Relaxed crystal structures

NaSiAsO5 (C2/c), relaxed in r2SCAN:
{"group": "C2/c", "cell": {"a": 6.414, "b": 8.382, "c": 6.714, "beta": 114.88}, "sites": [["Na", "4e", 0.5, 0.1649, 0.25], ["As", "4a", 0, 0, 0], ["Si", "4e", 0.5, 0.1874, 0.75], ["O", "4e", 0, 0.0741, 0.75], ["O", "8f", 0.6984, 0.0675, 0.9134], ["O", "8f", 0.8986, 0.1992, 0.387]]}

NaSi2BO6 (C2), relaxed in r2SCAN:
{"group": "C2", "cell": {"a": 9.026, "b": 8.12, "c": 4.974, "beta": 107.23}, "sites": [["Na", "2a", 0, 0.301, 0], ["Na", "2b", 0, 0.6741, 0.5], ["Si", "2a", 0, 0.8924, 0], ["Si", "2b", 0, 0.0972, 0.5], ["Si", "4c", 0.2949, 0.0749, 0.9682], ["B", "4c", 0.2958, 0.8956, 0.4672], ["O", "4c", 0.1018, 0.0652, 0.8688], ["O", "4c", 0.1131, 0.9154, 0.3677], ["O", "4c", 0.3704, 0.2537, 0.0572], ["O", "4c", 0.3591, 0.7291, 0.5364], ["O", "4c", 0.3511, 0.9961, 0.722], ["O", "4c", 0.35, 0.9634, 0.2455]]}

NaAlSiO4 (P-6), relaxed in r2SCAN:
{"group": "P-6", "cell": {"a": 8.74, "c": 2.746}, "sites": [["Na", "1a", 0, 0, 0], ["Na", "1d", "1/3", "2/3", 0.5], ["Na", "1e", "2/3", "1/3", 0], ["Al", "3j", 0.9926, 0.347, 0], ["Si", "3k", 0.0145, 0.6532, 0.5], ["O", "3j", 0.1248, 0.6164, 0], ["O", "3j", 0.3191, 0.2122, 0], ["O", "3k", 0.8919, 0.4135, 0.5], ["O", "3k", 0.7005, 0.8137, 0.5]]}

Na2MgSi5O12 (C2), relaxed in r2SCAN:
{"group": "C2", "cell": {"a": 9.392, "b": 8.558, "c": 5.259, "beta": 107.74}, "sites": [["Na", "2a", 0, 0.301, 0], ["Na", "2b", 0, 0.7019, 0.5], ["Mg", "2a", 0, 0.907, 0], ["Si", "2b", 0, 0.0936, 0.5], ["Si", "4c", 0.288, 0.0938, 0.9727], ["Si", "4c", 0.2926, 0.9083, 0.486], ["O", "4c", 0.1045, 0.0852, 0.8439], ["O", "4c", 0.1119, 0.9329, 0.4112], ["O", "4c", 0.3492, 0.2636, 0.0469], ["O", "4c", 0.3707, 0.7374, 0.5524], ["O", "4c", 0.3612, 0.0096, 0.7612], ["O", "4c", 0.3446, 0.9911, 0.2506]]}

Na2BeSi5O12 (C2), relaxed in r2SCAN:
{"group": "C2", "cell": {"a": 9.373, "b": 8.459, "c": 5.236, "beta": 109.14}, "sites": [["Na", "2a", 0, 0.301, 0], ["Na", "2b", 0, 0.7103, 0.5], ["Be", "2a", 0, 0.8682, 0], ["Si", "2b", 0, 0.0989, 0.5], ["Si", "4c", 0.2909, 0.1025, 0.9677], ["Si", "4c", 0.2896, 0.9153, 0.4763], ["O", "4c", 0.1083, 0.0968, 0.8426], ["O", "4c", 0.1065, 0.9358, 0.392], ["O", "4c", 0.3644, 0.2738, 0.0361], ["O", "4c", 0.368, 0.7433, 0.5499], ["O", "4c", 0.361, 0.0142, 0.7589], ["O", "4c", 0.347, 1.0036, 0.2522]]}

NaAlSi2O6 (C2/c), relaxed in PBEsol:
{"group": "C2/c", "cell": {"a": 9.464, "b": 8.586, "c": 5.24, "beta": 107.63}, "sites": [["Na", "4e", 0, 0.3009, 0.25], ["Al", "4e", 0, 0.9065, 0.25], ["Si", "8f", 0.29, 0.0939, 0.2255], ["O", "8f", 0.1082, 0.0763, 0.1279], ["O", "8f", 0.3607, 0.2643, 0.2925], ["O", "8f", 0.354, 0.0072, 0.0046]]}
